Relaxed structures: P42/mnm CoGa3(001) on Fm-3m Rh2P(100)

2 cells of CoGa3(001) on 5 of Rh2P(100), with [1-10] along [01-3]; the film is strained by −0.2% and −0.2% in the plane and +0.4% along its normal. The learned potential PET-MAD placed the film on the substrate, for up to three pairs of terminations. DFT then relaxed up to 6 Å on each side of the interface, with the rest of the substrate held and the rest of the film rigid, and the same atoms of each slab alone.

The interface (16 Co, 48 Ga, 25 P and 50 Rh atoms), relaxed in r2SCAN+rVV10:
139
Lattice="3.8877 7.7754 0 -7.7754 3.8877 0 0 0 38.4" pbc="T T F"
P -1.943 1.945 6.612
P -5.831 5.833 6.612
P -1.943 5.833 6.612
P 1.945 5.833 6.612
P -1.943 9.72 6.612
Rh -3.886 1.944 7.821
Rh 0.001 1.944 7.821
Rh -5.83 3.889 7.82
Rh -1.942 3.889 7.82
Rh -3.886 5.831 7.821
Rh 0.001 5.831 7.821
Rh -5.83 7.776 7.82
Rh -1.942 7.776 7.82
Rh 1.946 7.776 7.82
Rh -3.886 9.719 7.821
P 0.001 0 9.206
P -3.887 3.888 9.206
P 0.001 3.888 9.206
P -3.887 7.776 9.206
P 0.001 7.776 9.206
Rh 0 1.943 10.568
Rh -5.832 3.887 10.568
Rh -1.944 3.887 10.568
Rh 1.943 3.887 10.568
Rh -3.888 5.83 10.568
Rh 0 5.83 10.568
Rh -1.944 7.774 10.568
Rh 1.943 7.774 10.568
Rh -3.888 9.718 10.568
Rh 0 9.718 10.568
P -1.944 1.944 11.931
P -5.832 5.832 11.931
P -1.944 5.832 11.931
P 1.944 5.832 11.931
P -1.944 9.719 11.931
Rh -3.888 1.944 13.305
Rh 0 1.944 13.305
Rh -5.832 3.888 13.305
Rh -1.944 3.888 13.305
Rh 1.944 3.888 13.305
Rh -3.888 5.832 13.305
Rh 0 5.832 13.305
Rh -1.944 7.775 13.305
Rh 1.944 7.775 13.305
Rh -3.888 9.719 13.305
P -3.887 3.888 14.67
P -0.003 3.891 14.669
P -3.888 7.772 14.671
P 0 7.779 14.671
P -3.884 11.66 14.669
Rh -3.886 1.948 16.05
Rh 0.001 1.944 16.023
Rh 1.946 3.895 16.039
Rh 0 5.829 16.05
Rh -1.943 7.776 16.028
Rh 1.943 7.768 16.039
Rh -3.887 9.722 16.049
Rh -5.829 3.889 16.066
Rh -1.946 3.887 16.066
Rh -3.888 5.827 16.05
P -1.94 1.927 17.386
P -5.833 5.848 17.386
P -1.934 5.821 17.396
P 1.945 5.832 17.412
P -1.952 9.73 17.396
Rh -1.943 7.776 18.746
Rh 0.001 1.944 18.755
Rh -1.958 3.85 18.836
Rh -5.816 3.926 18.837
Rh 1.939 3.895 18.79
Rh -3.865 5.835 18.816
Rh -0.005 5.852 18.79
Rh 1.951 7.769 18.79
Rh -3.881 9.7 18.79
Rh -0.02 9.716 18.815
Ga 0.076 3.96 20.351
Ga 3.814 7.704 20.351
Ga -3.917 7.793 20.363
Ga 0.032 7.759 20.363
Ga -2.043 1.868 20.528
Ga -2.07 5.736 20.515
Ga -5.73 5.908 20.528
Ga -1.815 9.816 20.514
Ga -3.886 3.888 20.681
Ga 1.945 5.831 21.11
Co -1.611 3.674 21.944
Co -6.161 4.102 21.944
Co -0.316 6.05 21.972
Co -3.568 9.502 21.972
Ga 0.001 1.944 22.227
Ga -1.943 7.776 22.277
Ga 0.334 4.342 23.404
Ga -2.281 5.33 23.424
Ga 3.558 7.322 23.404
Ga -1.602 10.222 23.423
Ga -2.434 2.228 23.561
Ga -5.338 5.549 23.561
Ga 0.48 7.519 23.57
Ga -4.364 8.034 23.572
Ga 0.003 1.943 25.092
Co 1.7 3.519 25.128
Ga 1.947 5.833 25.146
Co -3.639 6.202 25.129
Ga -1.941 7.774 25.1
Co 2.19 8.146 25.127
Co -0.246 9.35 25.131
Ga -3.884 3.889 25.157
Ga -2.324 2.151 26.692
Ga -5.447 5.623 26.693
Ga 0.384 7.567 26.693
Ga -4.268 7.982 26.692
Ga 0.205 4.273 26.77
Ga -2.154 5.459 26.779
Ga 3.678 7.403 26.779
Ga -1.739 10.104 26.77
Co -1.572 3.665 28.309
Co -6.204 4.116 28.311
Co -0.372 6.06 28.311
Co -3.516 9.496 28.309
Ga -0.003 1.945 28.39
Ga -3.89 3.884 28.388
Ga 1.942 5.828 28.388
Ga -1.946 7.776 28.39
Ga 0.21 4.267 29.907
Ga -2.159 5.455 29.907
Ga 3.673 7.399 29.907
Ga -1.734 10.098 29.907
Ga -5.497 5.528 30.045
Ga 0.335 7.472 30.045
Ga -2.271 2.258 30.053
Ga -4.215 8.089 30.053
Co -3.705 6.229 31.374
Co -6.01 7.383 31.372
Co 2.126 8.172 31.374
Co -0.179 9.326 31.372
Ga 0.003 1.943 31.755
Ga -3.883 3.889 31.759
Ga 1.948 5.833 31.759
Ga -1.941 7.775 31.755

The strained slab of P42/mnm CoGa3(001) alone (16 Co and 48 Ga atoms), relaxed in r2SCAN+rVV10:
64
Lattice="3.8877 7.7754 0 -7.7754 3.8877 0 0 0 25.6" pbc="T T F"
Ga -1.91 9.906 7.046
Ga -3.919 11.478 7.043
Ga 0.264 4.527 7.052
Ga -2.203 5.195 7.052
Ga -1.848 1.565 7.284
Ga -4.694 5.596 7.287
Ga -5.021 8.014 7.288
Ga -0.093 8.156 7.282
Ga 0.492 2.127 8.395
Ga -3.739 3.383 8.394
Ga 1.799 6.338 8.394
Ga -2.432 7.595 8.397
Co -1.413 3.503 8.631
Co -5.982 4.086 8.634
Co -0.527 6.219 8.633
Co -3.733 9.524 8.635
Ga 0.292 4.331 10.074
Ga -2.232 5.39 10.074
Ga 3.68 7.498 10.073
Ga -1.733 10.002 10.075
Ga -2.24 2.125 10.319
Ga -5.372 5.576 10.318
Ga 0.3 7.6 10.318
Ga -4.344 8.034 10.319
Ga 0.025 1.945 11.78
Co 1.691 3.541 11.845
Ga -3.87 3.872 11.782
Ga 1.935 5.851 11.781
Co -3.632 6.183 11.842
Ga -1.962 7.775 11.779
Co 2.208 8.142 11.842
Co -0.261 9.356 11.844
Ga -2.323 2.152 13.393
Ga -5.446 5.624 13.394
Ga 0.385 7.568 13.394
Ga -4.267 7.984 13.393
Ga 0.206 4.274 13.471
Ga -2.153 5.46 13.48
Ga 3.679 7.404 13.48
Ga -1.738 10.106 13.471
Co -1.571 3.666 15.01
Co -6.203 4.117 15.013
Co -0.371 6.061 15.013
Co -3.515 9.498 15.01
Ga -0.002 1.947 15.091
Ga -3.889 3.886 15.089
Ga 1.943 5.83 15.089
Ga -1.946 7.778 15.091
Ga 0.211 4.268 16.608
Ga -2.158 5.457 16.608
Ga 3.674 7.401 16.608
Ga -1.733 10.1 16.608
Ga -5.496 5.53 16.746
Ga 0.336 7.474 16.746
Ga -2.271 2.259 16.755
Ga -4.214 8.091 16.755
Co -3.704 6.23 18.075
Co -6.01 7.384 18.073
Co 2.127 8.174 18.075
Co -0.178 9.328 18.073
Ga 0.004 1.945 18.456
Ga -3.883 3.891 18.46
Ga 1.949 5.835 18.46
Ga -1.94 7.776 18.456

The interface (16 Co, 48 Ga, 25 P and 50 Rh atoms), relaxed in r2SCAN+rVV10:
139
Lattice="3.8877 7.7754 0 -7.7754 3.8877 0 0 0 40.32" pbc="T T F"
P -1.943 1.945 7.355
P -5.831 5.833 7.355
P -1.943 5.833 7.355
P 1.945 5.833 7.355
P -1.943 9.72 7.355
Rh -3.886 1.944 8.563
Rh 0.001 1.944 8.563
Rh -5.83 3.889 8.563
Rh -1.942 3.889 8.563
Rh -3.886 5.831 8.563
Rh 0.001 5.831 8.563
Rh -5.83 7.776 8.563
Rh -1.942 7.776 8.563
Rh 1.946 7.776 8.563
Rh -3.886 9.719 8.563
P 0.001 0 9.949
P -3.887 3.888 9.949
P 0.001 3.888 9.949
P -3.887 7.776 9.949
P 0.001 7.776 9.949
Rh 0 1.943 11.311
Rh -5.832 3.887 11.311
Rh -1.944 3.887 11.311
Rh 1.943 3.887 11.311
Rh -3.888 5.83 11.311
Rh 0 5.83 11.311
Rh -1.944 7.774 11.311
Rh 1.943 7.774 11.311
Rh -3.888 9.718 11.311
Rh 0 9.718 11.311
P -1.944 1.944 12.674
P -5.832 5.832 12.674
P -1.944 5.832 12.674
P 1.944 5.832 12.674
P -1.944 9.719 12.674
Rh -3.888 1.944 14.048
Rh 0 1.944 14.048
Rh -5.832 3.888 14.048
Rh -1.944 3.888 14.048
Rh 1.944 3.888 14.048
Rh -3.888 5.832 14.048
Rh 0 5.832 14.048
Rh -1.944 7.775 14.048
Rh 1.944 7.775 14.048
Rh -3.888 9.719 14.048
P -7.767 3.886 15.424
P -3.891 3.89 15.413
P 0.014 3.881 15.408
P -3.883 7.777 15.414
P 0.005 7.777 15.401
Rh 0.016 1.936 16.794
Rh -3.874 1.956 16.777
Rh -1.921 3.893 16.762
Rh -3.871 5.822 16.771
Rh 0.024 5.825 16.759
Rh -5.816 7.763 16.803
Rh -1.928 7.773 16.773
Rh 1.946 7.761 16.776
Rh -3.879 9.715 16.799
Rh -5.824 3.886 16.854
P -1.919 1.932 18.114
P -1.896 5.821 18.142
P -1.921 9.693 18.149
P -5.787 5.812 18.181
P 1.953 5.801 18.176
Rh 0.062 1.869 19.526
Rh -1.866 3.829 19.479
Rh -3.834 5.776 19.496
Rh 0.024 5.758 19.487
Rh -1.929 7.744 19.501
Rh 2.043 7.753 19.486
Rh -3.87 9.685 19.547
Rh 0.041 9.684 19.519
Rh -5.809 7.73 19.567
Rh -5.87 3.756 19.746
Ga 0.065 7.685 20.972
Ga -3.646 3.943 21.125
Ga -3.884 7.721 21.097
Ga -1.96 1.9 21.247
Ga 0.007 3.814 21.157
Ga -5.763 5.806 21.216
Ga -1.902 9.511 21.449
Ga 2.582 6.566 21.608
Co -0.022 0.912 22.057
Co -1.906 7.029 22.165
Co 0.415 5.778 22.291
Co -5.512 3.802 22.441
Ga -1.451 5.019 23.471
Ga -3.438 10.793 23.596
Ga -3.808 2.961 23.703
Ga 1.945 4.928 23.742
Ga -0.18 7.55 23.685
Ga -1.429 1.766 23.796
Ga -6.19 5.551 23.787
Ga -3.439 7.608 23.791
Ga -3.72 5.292 25.079
Ga 0.187 3.468 25.181
Ga 2.145 7.258 25.221
Ga -1.736 9.284 25.15
Co -2.106 3.633 25.332
Co -5.272 7.034 25.338
Co 0.578 8.976 25.355
Co -4.054 9.431 25.378
Ga -1.525 1.824 26.863
Ga -3.888 2.999 26.873
Ga 1.944 4.943 26.873
Ga -6.015 5.539 26.949
Ga -0.184 7.483 26.949
Ga -3.469 7.655 26.863
Ga -1.36 5.119 26.953
Ga -3.303 10.951 26.953
Co -0.031 1.074 28.491
Co -5.392 3.756 28.479
Co 0.44 5.699 28.479
Co -1.975 6.906 28.491
Ga 0.215 3.377 28.574
Ga -3.69 5.341 28.557
Ga 2.141 7.285 28.557
Ga -1.729 9.208 28.574
Ga -1.388 5.065 30
Ga -3.332 10.897 30
Ga -5.993 5.492 30.087
Ga -0.161 7.436 30.087
Ga -1.465 1.8 30.248
Ga -3.95 3.05 30.208
Ga 1.882 4.994 30.208
Ga -3.409 7.631 30.248
Co -5.252 7.068 31.575
Co 0.58 9.012 31.575
Co -2.074 3.676 31.721
Co -4.018 9.508 31.721
Ga 0.241 2.878 32.004
Ga -3.676 5.434 32.041
Ga 2.156 7.378 32.041
Ga -1.703 8.709 32.004
Ga -6.496 3.342 32.728
Ga -0.664 5.285 32.728
Ga -3.953 2.961 33.036
Ga 1.879 4.905 33.036

The strained slab of P42/mnm CoGa3(001) alone (16 Co and 48 Ga atoms), relaxed in r2SCAN+rVV10:
64
Lattice="3.8877 7.7754 0 -7.7754 3.8877 0 0 0 25.6" pbc="T T F"
Ga -5.837 5.391 6.678
Ga -0.006 7.335 6.678
Ga -2.085 1.421 6.972
Ga -4.029 7.253 6.972
Ga 0.241 3.379 7.671
Ga -3.318 4.836 7.673
Ga 2.513 6.78 7.673
Ga -1.703 9.211 7.671
Co -0.005 1.031 7.98
Co -1.949 6.862 7.98
Co -5.303 3.677 8.15
Co 0.529 5.621 8.15
Ga -1.312 4.98 9.43
Ga -3.256 10.811 9.43
Ga -5.902 5.527 9.504
Ga -0.071 7.471 9.504
Ga -3.75 2.892 9.623
Ga 2.081 4.835 9.623
Ga -1.351 1.727 9.736
Ga -3.295 7.559 9.736
Ga 0.316 3.355 11.12
Ga -3.601 5.238 11.128
Ga 2.23 7.182 11.128
Ga -1.628 9.186 11.12
Co -1.998 3.57 11.22
Co -5.155 6.967 11.228
Co 0.676 8.911 11.228
Co -3.942 9.402 11.22
Ga -1.423 1.761 12.757
Ga -3.786 2.937 12.766
Ga 2.046 4.88 12.766
Ga -1.258 5.056 12.847
Ga -5.914 5.477 12.842
Ga -0.082 7.42 12.842
Ga -3.367 7.593 12.757
Ga -3.202 10.888 12.847
Co 0.071 1.012 14.384
Co -5.29 3.693 14.372
Ga -3.588 5.279 14.45
Co 0.542 5.637 14.372
Co -1.873 6.843 14.384
Ga 2.243 7.222 14.45
Ga 0.317 3.314 14.467
Ga -1.627 9.146 14.467
Ga -1.286 5.003 15.893
Ga -3.23 10.834 15.893
Ga -5.891 5.43 15.98
Ga -0.059 7.374 15.98
Ga -1.363 1.737 16.141
Ga -3.848 2.987 16.101
Ga 1.984 4.931 16.101
Ga -3.307 7.569 16.141
Co -5.15 7.005 17.469
Co 0.682 8.949 17.469
Co -1.972 3.614 17.614
Co -3.916 9.445 17.614
Ga 0.342 2.815 17.897
Ga -3.574 5.372 17.934
Ga 2.258 7.316 17.934
Ga -1.601 8.647 17.897
Ga -6.394 3.279 18.621
Ga -0.563 5.223 18.621
Ga -3.851 2.899 18.929
Ga 1.981 4.842 18.929

The interface (16 Co, 48 Ga, 25 P and 50 Rh atoms), relaxed in r2SCAN+rVV10:
139
Lattice="3.8877 7.7754 0 -7.7754 3.8877 0 0 0 38.4" pbc="T T F"
P -1.943 1.945 6.839
P -5.831 5.833 6.839
P -1.943 5.833 6.839
P 1.945 5.833 6.839
P -1.943 9.72 6.839
Rh -3.886 1.944 8.048
Rh 0.001 1.944 8.048
Rh -5.83 3.889 8.047
Rh -1.942 3.889 8.047
Rh -3.886 5.831 8.048
Rh 0.001 5.831 8.048
Rh -5.83 7.776 8.047
Rh -1.942 7.776 8.047
Rh 1.946 7.776 8.047
Rh -3.886 9.719 8.048
P 0.001 0 9.433
P -3.887 3.888 9.433
P 0.001 3.888 9.433
P -3.887 7.776 9.433
P 0.001 7.776 9.433
Rh 0 1.943 10.795
Rh -5.832 3.887 10.795
Rh -1.944 3.887 10.795
Rh 1.943 3.887 10.795
Rh -3.888 5.83 10.795
Rh 0 5.83 10.795
Rh -1.944 7.774 10.795
Rh 1.943 7.774 10.795
Rh -3.888 9.718 10.795
Rh 0 9.718 10.795
P -1.944 1.944 12.158
P -5.832 5.832 12.158
P -1.944 5.832 12.158
P 1.944 5.832 12.158
P -1.944 9.719 12.158
Rh -3.888 1.944 13.532
Rh 0 1.944 13.532
Rh -5.832 3.888 13.532
Rh -1.944 3.888 13.532
Rh 1.944 3.888 13.532
Rh -3.888 5.832 13.532
Rh 0 5.832 13.532
Rh -1.944 7.775 13.532
Rh 1.944 7.775 13.532
Rh -3.888 9.719 13.532
P -3.882 3.881 14.896
P -0.006 3.896 14.895
P -3.882 7.782 14.895
P 0.002 7.774 14.902
P -3.888 11.658 14.9
Rh -0.012 1.948 16.224
Rh -3.881 5.823 16.232
Rh -5.821 7.786 16.237
Rh -3.894 1.949 16.252
Rh -5.831 3.886 16.282
Rh -1.944 3.873 16.342
Rh 0 5.829 16.253
Rh -1.95 7.784 16.278
Rh 1.945 7.782 16.302
Rh -3.881 9.729 16.32
P -5.843 5.836 17.577
P -1.961 5.818 17.618
P -1.94 1.914 17.68
P 1.993 5.863 17.678
P -1.96 9.743 17.68
Rh 0.035 1.954 18.889
Rh -3.926 5.847 18.915
Rh -0.025 5.828 18.932
Rh -5.803 7.794 18.933
Rh -0.006 9.53 18.922
Rh -2.02 7.764 18.974
Rh -5.644 3.871 19.057
Rh 1.888 7.722 19.121
Rh -2.056 3.784 19.223
Rh -3.868 9.675 19.178
Ga 0.141 3.89 20.505
Ga -7.622 4.008 20.456
Ga -1.922 5.87 20.642
Co -0.236 7.627 20.73
Ga -4.146 7.519 20.757
Co 1.718 5.843 20.904
Co -5.977 5.857 20.869
Co -3.892 4.581 21.009
Ga -0.98 10.168 21.054
Ga 1.733 8.19 21.791
Ga -2.191 3.254 21.863
Ga -4.046 9.7 22.088
Ga -1.844 8.074 22.354
Ga 0.217 2.2 22.509
Ga 0.076 6.112 22.586
Ga -5.414 4.421 22.758
Ga 1.818 4.133 22.959
Ga -2.824 5.532 23.154
Co -3.716 7.713 23.647
Co -1.719 1.769 23.746
Co -0.621 4.189 23.679
Ga -0.11 9.717 23.706
Co -2.408 10.066 23.744
Ga 3.651 7.768 23.854
Ga -2.39 3.719 25.168
Ga -4.505 6.152 25.217
Ga -1.931 8.139 25.19
Ga -4.365 9.325 25.211
Ga 0.058 2.543 25.271
Ga 0.136 5.671 25.331
Ga 1.339 8.03 25.326
Ga -5.613 3.773 25.391
Ga -0.192 0.1 26.893
Ga -4.074 2.044 26.892
Ga 1.758 3.988 26.892
Co -3.846 4.355 26.895
Co -6.26 5.565 26.892
Ga -2.136 5.931 26.893
Co 1.985 6.299 26.895
Co -0.428 7.509 26.892
Ga -5.649 3.761 28.435
Ga 0.182 5.705 28.435
Ga -4.452 6.156 28.432
Ga 1.379 8.1 28.432
Ga 0.036 2.415 28.559
Ga -2.375 3.619 28.566
Ga -1.908 8.246 28.559
Ga -4.319 9.451 28.566
Co -1.763 1.825 30.099
Co -0.57 4.207 30.1
Co -3.707 7.657 30.099
Co -2.514 10.038 30.1
Ga -0.193 0.103 30.165
Ga 1.747 3.973 30.164
Ga -2.137 5.935 30.165
Ga -0.197 9.805 30.164
Ga 0.197 2.332 31.537
Ga -2.546 3.701 31.513
Ga -5.59 3.899 31.511
Ga 0.241 5.843 31.511
Ga -4.513 6.019 31.521
Ga 1.319 7.963 31.521
Ga -1.747 8.164 31.537
Ga -4.489 9.533 31.513

The strained slab of P42/mnm CoGa3(001) alone (16 Co and 48 Ga atoms), relaxed in r2SCAN+rVV10:
64
Lattice="3.8877 7.7754 0 -7.7754 3.8877 0 0 0 25.6" pbc="T T F"
Ga -0.183 0.126 7.169
Ga -4.073 2.071 7.169
Ga 1.763 4.021 7.169
Ga -2.125 5.965 7.169
Co -3.889 4.413 7.559
Co -6.195 5.566 7.559
Co 1.928 6.364 7.559
Co -0.349 7.503 7.559
Ga -5.694 3.687 8.827
Ga 0.139 5.632 8.844
Ga -4.391 6.293 8.825
Ga 1.44 8.236 8.843
Ga 0.019 2.459 8.982
Ga -2.328 3.632 8.981
Ga -1.92 8.288 8.98
Ga -4.277 9.467 8.979
Ga -0.173 0.137 10.506
Ga -4.071 2.086 10.506
Ga 1.761 4.005 10.505
Ga -2.136 5.954 10.506
Co -1.757 1.842 10.604
Co -0.553 4.25 10.604
Co -3.7 7.674 10.598
Co -2.497 10.08 10.598
Ga 0.045 2.447 12.127
Ga -2.356 3.647 12.125
Ga -1.897 8.277 12.122
Ga -4.303 9.479 12.12
Ga -5.641 3.79 12.255
Ga 0.191 5.735 12.256
Ga -4.442 6.186 12.253
Ga 1.389 8.129 12.253
Ga -0.182 0.129 13.792
Ga -4.063 2.073 13.792
Ga 1.768 4.017 13.792
Co -3.836 4.384 13.795
Co -6.249 5.594 13.792
Ga -2.126 5.96 13.792
Co 1.996 6.328 13.795
Co -0.417 7.538 13.792
Ga -5.639 3.791 15.334
Ga 0.193 5.734 15.334
Ga -4.441 6.185 15.332
Ga 1.39 8.129 15.332
Ga 0.046 2.444 15.459
Ga -2.365 3.649 15.466
Ga -1.898 8.275 15.459
Ga -4.309 9.48 15.466
Co -1.752 1.855 16.999
Co -0.56 4.236 16.999
Co -3.696 7.686 16.999
Co -2.504 10.068 16.999
Ga -0.183 0.133 17.064
Ga -4.074 2.059 17.064
Ga 1.758 4.003 17.064
Ga -2.126 5.964 17.064
Ga 0.207 2.361 18.436
Ga -2.535 3.731 18.412
Ga -5.58 3.929 18.41
Ga 0.252 5.872 18.41
Ga -4.502 6.049 18.42
Ga 1.33 7.993 18.42
Ga -1.736 8.193 18.436
Ga -4.479 9.562 18.412
